Relaxed surfaces of MgV2Mo6S16 (Pnnm)

Miller indices refer to the conventional cell with roughly a = 13.1 Å, b = 11.1 Å, c = 6.4 Å. A slab's termination, or an adsorbate's site, needn't be the most stable one. Unless it was free, the lattice is the bulk crystal's, which may come from another functional.

A (121) slab (6 Mg, 36 Mo, 96 S and 12 V atoms), relaxed in r2SCAN:
150
Lattice="14.6499 0 0 -5.5757 15.9598 0 0 0 26.551" pbc="T T F"
S 9.097 15.515 6.147
S 11.621 7.528 6.172
S 5.14 4.649 7.176
S 2.401 12.795 7.171
Mo 13.654 1 7.502
S 10.771 4.557 7.504
Mo 10.798 9.137 7.493
S 7.999 12.498 7.542
S 2.162 7.61 8.11
S -1.156 5.486 8.162
S -0.525 15.594 8.175
S 11.507 1.406 8.323
V 11.395 6.706 8.28
S 8.721 9.459 8.359
S -3.871 13.511 8.388
Mo 8.633 14.722 8.381
Mo 4.169 6.321 8.48
V 1.372 14.342 8.508
S 7.764 0.579 8.809
S 4.842 8.54 8.93
Mo 12.163 3.706 9.13
S -0.302 2.401 9.18
S -3.006 10.451 9.158
Mo 9.48 11.735 9.159
Mo 2.017 11.817 9.225
Mo 4.854 3.811 9.341
S 2.687 4.713 9.328
Mg 0.04 7.228 9.286
S -0.111 12.788 9.293
S 9.434 6.561 9.441
S 6.603 14.517 9.55
Mg 4.345 15.759 9.491
S 0.857 9.824 10.027
Mo 5.693 0.605 10.235
S 3.651 1.892 10.154
S 5.704 5.83 10.19
V 2.935 8.625 10.193
Mo 10.187 8.748 10.218
S 2.877 13.767 10.172
V 12.959 0.712 10.262
S -2.361 7.533 10.258
S 10.192 3.577 10.444
S -5.191 15.564 10.402
S 7.493 11.562 10.525
S 3.547 10.809 10.821
S 6.375 2.843 10.957
S 13.013 4.556 11.214
Mo 10.917 5.738 11.197
S 1.563 6.942 11.2
S -1.289 14.925 11.224
Mo 3.603 5.678 11.306
S 10.206 12.525 11.341
Mo 0.789 13.709 11.318
Mo 8.117 13.751 11.323
S 10.959 0.658 11.527
S 8.148 8.695 11.492
S 4.253 7.919 11.982
S 1.531 15.876 12.04
Mo 11.656 2.842 12.196
Mo 1.544 10.697 12.238
V 8.866 10.796 12.243
S -0.52 11.919 12.243
S 13.732 1.624 12.275
V 4.334 2.724 12.301
S 2.292 3.875 12.266
S 10.933 9.624 12.331
S 8.885 5.671 12.497
S 6.067 13.635 12.565
S 5.024 4.859 13.071
S 2.205 12.86 13.087
S 2.996 1.053 13.225
Mo 9.578 7.845 13.241
S 0.152 8.977 13.162
Mg 7.325 3.836 13.276
S 11.654 6.618 13.326
Mo 2.243 7.831 13.297
Mg -2.788 11.816 13.276
Mo -0.504 15.786 13.31
Mo 6.831 15.8 13.254
S 8.923 14.654 13.389
S 9.626 2.813 13.48
S 6.869 10.771 13.464
S 3.007 9.997 13.986
S 5.765 2 14.054
V 10.316 4.948 14.25
S -1.859 14.007 14.22
S 12.358 3.796 14.285
S 0.918 6.047 14.276
S 9.594 11.713 14.308
V 0.208 12.836 14.308
Mo 7.53 12.935 14.313
Mo 2.994 4.83 14.355
S 7.543 7.755 14.511
S 4.821 15.712 14.569
S 3.691 7.013 15.024
S 0.926 14.936 15.059
Mo 11.047 1.994 15.245
Mo 0.958 9.881 15.228
Mo 8.285 9.923 15.233
S -1.131 11.106 15.21
S 1.636 3.116 15.337
S 10.363 8.706 15.327
S 13.087 0.729 15.351
Mo 3.733 1.933 15.354
S 8.275 4.828 15.594
S 5.527 12.823 15.73
S 1.582 12.07 16.026
S 4.458 4.095 16.107
S -0.385 8.067 16.149
S 2.361 0.138 16.293
V 1.691 6.96 16.289
Mo 8.957 7.066 16.316
Mo -1.113 14.883 16.333
S 8.946 1.841 16.361
S 10.998 5.779 16.397
S 6.197 9.864 16.379
V 6.139 15.007 16.358
S 8.217 13.808 16.524
S 2.471 9.114 17.001
S 5.216 1.11 17.11
Mg 4.73 7.873 17.06
S 11.963 2.958 17.223
Mo 9.796 3.86 17.21
Mg -0.04 0.444 17.265
S 9.185 10.844 17.258
Mo 7.057 11.814 17.326
Mo 2.487 3.965 17.421
S 0.302 5.271 17.371
Mo -0.406 11.897 17.392
S -2.569 13.181 17.393
S 4.232 15.091 17.621
S 6.886 7.093 17.743
V 7.702 9.29 18.043
Mo 10.481 1.351 18.071
S 3.143 6.265 18.228
Mo 0.441 8.91 18.17
S -1.704 10.121 18.163
S 0.353 14.173 18.192
V 3.255 0.966 18.271
S 12.488 0.062 18.441
S 1.156 2.185 18.389
S 9.599 8.037 18.376
S 3.878 3.115 19.047
Mo 0.996 6.672 19.049
S 1.075 11.134 19.009
Mo -1.723 14.495 19.058
S 9.51 3.023 19.375
S 6.673 10.836 19.38
S 3.029 0.143 20.379
S -0.022 8.116 20.404

A (110) slab (4 Mg, 24 Mo, 64 S and 8 V atoms), relaxed in r2SCAN:
100
Lattice="6.3908 0 0 0 17.2109 0 0 0 32.0935" pbc="T T F"
S 0 2.373 7.326
S 3.195 2.394 7.285
Mo 1.626 0.694 7.736
Mo 4.765 0.694 7.736
S 1.611 11.656 8.044
S 4.78 11.656 8.044
S 0 0.043 9.326
S 3.195 0.014 9.347
S 1.566 4.163 9.404
S 4.825 4.163 9.404
V 3.195 11.146 9.628
V 0 2.449 9.7
Mo 3.195 2.414 9.694
Mo 0 11.142 9.696
S 1.634 9.346 9.877
S 4.757 9.346 9.877
S 3.195 13.447 10.129
S 0 13.493 10.127
S 1.574 1.908 11.405
S 4.816 1.908 11.405
S 0 6.048 11.464
S 3.195 6.034 11.511
Mg 3.195 8.634 11.65
Mo 1.578 4.277 11.81
Mo 4.813 4.277 11.81
Mo 1.575 12.891 11.833
Mo 4.815 12.891 11.833
Mg 0 17.173 11.893
S 3.195 11.136 12.035
S 0 11.095 12.094
S 1.579 15.248 12.299
S 4.812 15.248 12.299
S 0 3.712 13.526
S 3.195 3.763 13.522
S 1.625 7.836 13.595
S 4.766 7.836 13.595
Mo 0 6.078 13.867
V 3.195 6.077 13.892
V 0 14.66 13.985
Mo 3.195 14.686 13.99
S 1.563 12.931 14.241
S 4.828 12.931 14.241
S 0 17.008 14.411
S 3.195 17.053 14.4
S 1.631 5.517 15.549
S 4.759 5.517 15.549
S 3.195 9.67 15.708
S 0 9.655 15.764
Mo 1.619 7.882 16.001
Mo 4.771 7.882 16.001
Mo 1.619 16.443 16.093
Mo 4.771 16.443 16.093
S 0 14.67 16.33
S 3.195 14.654 16.385
S 1.631 1.597 16.544
S 4.759 1.597 16.544
S 0 7.317 17.683
S 3.195 7.272 17.694
S 1.563 11.394 17.853
S 4.828 11.394 17.853
Mo 3.195 9.638 18.103
V 0 9.665 18.109
Mo 0 1.035 18.227
V 3.195 1.037 18.202
S 1.625 16.489 18.499
S 4.766 16.489 18.499
S 0 3.402 18.567
S 3.195 3.351 18.571
S 1.579 9.077 19.794
S 4.812 9.077 19.794
S 0 13.23 20
S 3.195 13.189 20.058
Mg 0 7.152 20.201
Mo 1.578 2.837 20.284
Mo 4.813 2.837 20.284
Mo 1.575 11.434 20.26
Mo 4.815 11.434 20.26
Mg 3.195 15.691 20.443
S 0 1.066 20.629
S 3.195 1.08 20.583
S 1.574 5.206 20.689
S 4.816 5.206 20.689
S 0 10.832 21.967
S 3.195 10.878 21.964
S 1.634 14.979 22.217
S 4.757 14.979 22.217
V 0 4.665 22.393
Mo 3.195 4.7 22.4
Mo 0 13.183 22.398
V 3.195 13.178 22.465
S 1.566 2.951 22.69
S 4.825 2.951 22.69
S 3.195 7.1 22.747
S 0 7.071 22.767
S 1.611 12.669 24.049
S 4.78 12.669 24.049
Mo 1.626 6.42 24.358
Mo 4.765 6.42 24.358
S 0 4.741 24.767
S 3.195 4.72 24.808

A (010) slab (2 Mg, 12 Mo, 32 S and 4 V atoms), relaxed in r2SCAN with the first 21 atoms held:
50
Lattice="6.3908 0 0 0 13.1825 0 0 0 25.6799" pbc="T T F"
S 3.195 11.395 10.917
S 0 8.324 10.978
S 3.195 8.361 10.951
S 0 11.439 10.951
Mo 1.618 3.292 11.899
Mo 4.773 3.292 11.899
Mo 1.577 9.883 11.875
Mo 4.813 9.883 11.875
S 3.195 1.732 12.796
S 0 1.77 12.823
S 3.195 4.848 12.823
S 0 4.804 12.857
S 1.578 11.411 13.734
S 4.813 11.411 13.734
S 1.564 8.378 13.759
S 4.827 8.378 13.759
Mo 3.195 3.284 14.63
Mg 0 0 14.653
V 0 3.3 14.654
V 0 9.882 14.653
Mo 3.195 9.899 14.676
S 0 3.444 7.054
S 3.195 4.387 7.303
S 1.632 8.364 8.125
S 4.759 8.364 8.125
S 1.614 11.3 8.193
S 4.777 11.3 8.193
Mg 3.195 6.592 8.79
Mo 0 9.863 9.143
V 3.195 9.893 9.104
Mo 0 3.427 9.151
V 3.195 3.592 9.238
S 1.653 1.888 9.861
S 4.738 1.888 9.861
S 1.569 4.988 10.133
S 4.822 4.988 10.133
S 1.599 4.873 15.539
S 4.791 4.873 15.539
S 1.556 1.735 15.619
S 4.835 1.735 15.619
S 3.195 8.325 16.512
S 0 8.369 16.497
S 0 11.453 16.546
S 3.195 11.478 16.534
Mo 1.507 3.371 17.248
Mo 4.884 3.371 17.248
Mo 1.625 9.899 17.291
Mo 4.765 9.899 17.291
S 3.195 2.569 18.597
S 0 4.388 18.628
